Relaxed structures from a DFT study of Co at the coincidence interface of Cu(111) with N-terminated WC-type TaN(0001)

They can include metastable forms and reference structures, such as a clean host or a free molecule. Learned potentials proposed many of the starting structures, and made any amorphous part.

A slab (CoCu83N36Ta27, net moment 2 μB), relaxed in r2SCAN with the first 30 atoms held:
147
Lattice="7.5849 4.3791 0 -7.5849 4.3791 0 0 0 35.15" pbc="T T F"
Ta 0.838 1.462 13.418
Ta -1.683 2.925 13.418
Ta 3.374 2.925 13.418
Ta -4.218 4.389 13.418
Ta 0.839 4.39 13.418
Ta 5.895 4.39 13.418
Ta -1.69 5.841 13.418
Ta 3.366 5.841 13.418
Ta 0.846 7.304 13.418
N -3.373 2.926 14.565
N 1.684 2.925 14.565
N -0.845 7.305 14.565
N -0.845 1.466 14.683
N -5.901 4.385 14.675
N -0.845 4.385 14.675
N 4.212 4.385 14.675
N -3.373 5.845 14.683
N 1.684 5.845 14.683
Cu 0.448 0.782 16.236
Cu -0.899 2.927 16.236
Cu 4.157 2.927 16.236
Cu -4.612 5.067 16.236
Cu 0.445 5.067 16.236
Cu 5.502 5.067 16.236
Cu -2.08 5.161 16.236
Cu 2.977 5.161 16.236
Cu 1.629 7.306 16.236
Cu -3.373 2.926 16.441
Cu 1.684 2.925 16.441
Cu -0.845 7.305 16.441
N -0.844 1.464 6.496
N -3.372 2.924 6.496
N 1.685 2.924 6.496
N -5.9 4.383 6.496
N -0.844 4.383 6.496
N 4.213 4.383 6.496
N -3.372 5.843 6.496
N 1.685 5.843 6.495
N -0.844 7.303 6.496
Ta 0.84 1.467 7.539
Ta -1.688 2.927 7.539
Ta 3.369 2.927 7.539
Ta -4.216 4.386 7.539
Ta 0.84 4.386 7.539
Ta 5.897 4.386 7.539
Ta -1.688 5.846 7.539
Ta 3.369 5.846 7.539
Ta 0.84 7.306 7.539
N -0.845 1.466 9.103
N -3.373 2.926 9.104
N 1.683 2.926 9.104
N -5.902 4.386 9.103
N -0.845 4.386 9.103
N 4.212 4.386 9.103
N -3.373 5.846 9.103
N 1.683 5.845 9.103
N -0.845 7.305 9.104
Ta 0.841 1.466 10.509
Ta -1.688 2.926 10.509
Ta 3.369 2.926 10.509
Ta -4.216 4.385 10.509
Ta 0.841 4.385 10.509
Ta 5.897 4.385 10.509
Ta -1.687 5.845 10.509
Ta 3.369 5.845 10.509
Ta 0.841 7.305 10.509
N -0.845 1.466 11.931
N -3.373 2.926 11.925
N 1.684 2.926 11.925
N -5.901 4.385 11.931
N -0.845 4.385 11.931
N 4.212 4.385 11.93
N -3.373 5.845 11.931
N 1.683 5.845 11.931
N -0.845 7.305 11.925
Cu -5.903 4.384 18.298
Cu -0.846 4.384 18.298
Cu 4.21 4.384 18.298
Cu -2.104 2.174 18.366
Cu 0.397 2.199 18.365
Cu 2.953 2.174 18.366
Cu -3.36 4.401 18.365
Cu 1.698 4.4 18.366
Cu 6.754 4.4 18.366
Cu -2.131 6.579 18.366
Cu 0.424 6.554 18.366
Cu 2.925 6.578 18.365
Cu -0.847 1.465 20.436
Cu 1.678 1.457 20.411
Cu -4.644 3.659 20.411
Cu -2.104 3.656 20.411
Cu 0.413 3.659 20.411
Cu 2.953 3.655 20.411
Cu 5.47 3.659 20.412
Cu -3.375 5.844 20.435
Cu -0.85 5.836 20.412
Cu 1.681 5.844 20.436
Cu 4.207 5.836 20.411
Cu 0.424 8.034 20.412
Cu 0.419 0.734 22.487
Cu -3.375 2.924 22.474
Cu -0.847 2.927 22.485
Cu 1.682 2.924 22.473
Cu 4.211 2.926 22.487
Cu -4.64 5.113 22.485
Cu -2.109 5.114 22.488
Cu 0.416 5.113 22.488
Cu 2.947 5.111 22.486
Cu 5.472 5.114 22.488
Cu -0.846 7.303 22.474
Cu 1.683 7.306 22.487
Cu 0.414 2.198 24.545
Cu 2.945 2.195 24.547
Cu -5.902 4.385 24.549
Cu -3.375 4.382 24.548
Cu 6.739 4.384 24.549
Cu 0.419 6.574 24.549
Cu 2.947 6.569 24.546
Cu -2.113 2.197 24.55
Cu -0.848 4.386 24.553
Cu 1.683 4.38 24.55
Cu 4.211 4.382 24.553
Cu -2.108 6.575 24.55
Cu -0.849 1.469 26.609
Cu 1.674 1.47 26.601
Cu -4.638 3.645 26.603
Cu -2.11 3.659 26.616
Cu 0.418 3.656 26.611
Cu 2.951 3.652 26.615
Cu 5.481 3.656 26.612
Cu -3.375 5.844 26.607
Cu -0.842 5.848 26.612
Cu 1.684 5.839 26.609
Cu 4.212 5.843 26.611
Cu 0.423 8.036 26.608
Co -4.637 5.113 28.619
Cu 0.409 0.728 28.655
Cu -3.377 2.928 28.658
Cu -0.844 2.924 28.656
Cu 1.687 2.919 28.656
Cu 4.224 2.933 28.661
Cu -2.098 5.121 28.661
Cu 0.422 5.108 28.653
Cu 2.948 5.115 28.656
Cu 5.474 5.119 28.653
Cu -0.843 7.304 28.654
Cu 1.672 7.295 28.657

A slab (CoCu83N36Ta27, net moment 2.3 μB), relaxed in r2SCAN with the first 30 atoms held:
147
Lattice="7.5849 4.3791 0 -7.5849 4.3791 0 0 0 35.15" pbc="T T F"
Ta 0.838 1.462 13.418
Ta -1.683 2.925 13.418
Ta 3.374 2.925 13.418
Ta -4.218 4.389 13.418
Ta 0.839 4.39 13.418
Ta 5.895 4.39 13.418
Ta -1.69 5.841 13.418
Ta 3.366 5.841 13.418
Ta 0.846 7.304 13.418
N -3.373 2.926 14.565
N 1.684 2.925 14.565
N -0.845 7.305 14.565
N -0.845 1.466 14.683
N -5.901 4.385 14.675
N -0.845 4.385 14.675
N 4.212 4.385 14.675
N -3.373 5.845 14.683
N 1.684 5.845 14.683
Cu 0.448 0.782 16.236
Cu -0.899 2.927 16.236
Cu 4.157 2.927 16.236
Cu -4.612 5.067 16.236
Cu 0.445 5.067 16.236
Cu 5.502 5.067 16.236
Cu -2.08 5.161 16.236
Cu 2.977 5.161 16.236
Cu 1.629 7.306 16.236
Cu -3.373 2.926 16.441
Cu 1.684 2.925 16.441
Cu -0.845 7.305 16.441
Co 2.527 1.465 5.533
N 1.687 2.918 6.43
N -5.898 4.391 6.429
N -3.38 5.845 6.429
N -0.83 1.465 6.489
N -3.38 2.937 6.489
N -0.856 4.364 6.462
N 4.205 4.372 6.489
N 1.708 5.844 6.462
N -0.857 7.325 6.463
Ta -1.685 2.93 7.503
Ta 0.828 4.407 7.538
Ta 5.899 4.382 7.501
Ta -1.663 5.845 7.538
Ta 3.364 5.846 7.502
Ta 0.828 7.284 7.538
Ta 0.836 1.466 7.615
Ta 3.371 2.93 7.615
Ta -4.214 4.382 7.616
N -0.839 1.466 9.109
N -3.377 2.931 9.109
N 1.684 2.925 9.098
N -5.901 4.386 9.098
N -0.841 4.393 9.099
N 4.208 4.38 9.109
N -3.374 5.845 9.097
N 1.674 5.845 9.099
N -0.841 7.297 9.099
Ta 0.839 1.466 10.518
Ta -1.688 2.926 10.503
Ta 3.369 2.927 10.518
Ta -4.215 4.384 10.518
Ta 0.84 4.386 10.504
Ta 5.898 4.385 10.503
Ta -1.686 5.845 10.504
Ta 3.369 5.845 10.503
Ta 0.84 7.304 10.504
N -0.848 1.466 11.93
N -3.372 2.923 11.924
N 1.683 2.927 11.927
N -5.902 4.384 11.933
N -0.845 4.385 11.926
N 4.213 4.388 11.929
N -3.371 5.845 11.934
N 1.685 5.845 11.927
N -0.845 7.306 11.921
Cu -5.903 4.385 18.299
Cu -0.846 4.384 18.298
Cu 4.211 4.385 18.297
Cu -2.103 2.175 18.365
Cu 0.398 2.2 18.366
Cu 2.953 2.175 18.366
Cu -3.359 4.401 18.366
Cu 1.698 4.401 18.364
Cu 6.754 4.4 18.365
Cu -2.131 6.579 18.366
Cu 0.424 6.554 18.365
Cu 2.926 6.58 18.366
Cu -0.845 1.465 20.434
Cu 1.681 1.458 20.414
Cu -4.642 3.662 20.414
Cu -2.102 3.656 20.412
Cu 0.416 3.66 20.411
Cu 2.954 3.657 20.412
Cu 5.47 3.661 20.411
Cu -3.375 5.845 20.438
Cu -0.849 5.836 20.411
Cu 1.682 5.846 20.434
Cu 4.209 5.839 20.411
Cu 0.425 8.035 20.411
Cu 0.422 0.734 22.488
Cu -3.371 2.927 22.476
Cu -0.841 2.927 22.483
Cu 1.686 2.926 22.476
Cu 4.211 2.928 22.488
Cu -4.638 5.115 22.494
Cu -2.109 5.113 22.488
Cu 0.418 5.115 22.484
Cu 2.949 5.118 22.483
Cu 5.475 5.115 22.484
Cu -0.847 7.303 22.47
Cu 1.684 7.309 22.488
Cu -2.104 2.199 24.544
Cu 0.43 2.194 24.548
Cu -0.841 4.383 24.546
Cu 1.689 4.388 24.544
Cu 4.211 4.39 24.546
Cu 6.742 4.382 24.544
Cu -2.112 6.573 24.548
Cu 0.418 6.578 24.543
Cu 2.951 6.585 24.548
Cu 2.95 2.196 24.559
Cu -5.896 4.389 24.561
Cu -3.372 4.387 24.559
Cu -0.839 1.469 26.594
Cu 1.708 1.456 26.646
Cu 2.95 3.648 26.606
Cu -4.634 3.681 26.646
Cu -2.115 3.662 26.606
Cu 0.423 3.654 26.596
Cu 5.479 3.655 26.595
Cu -3.389 5.836 26.642
Cu -0.845 5.848 26.595
Cu 1.689 5.85 26.594
Cu 4.212 5.849 26.596
Cu 0.431 8.042 26.605
Cu 0.396 0.736 28.616
Cu -3.358 2.907 28.619
Cu -0.841 2.926 28.645
Cu 1.675 2.949 28.619
Cu 4.224 2.949 28.616
Cu -2.083 5.114 28.616
Cu 2.949 5.12 28.645
Cu -0.846 7.304 28.642
Cu 1.671 7.286 28.616
Cu 0.421 5.116 28.651
Cu 5.477 5.117 28.651
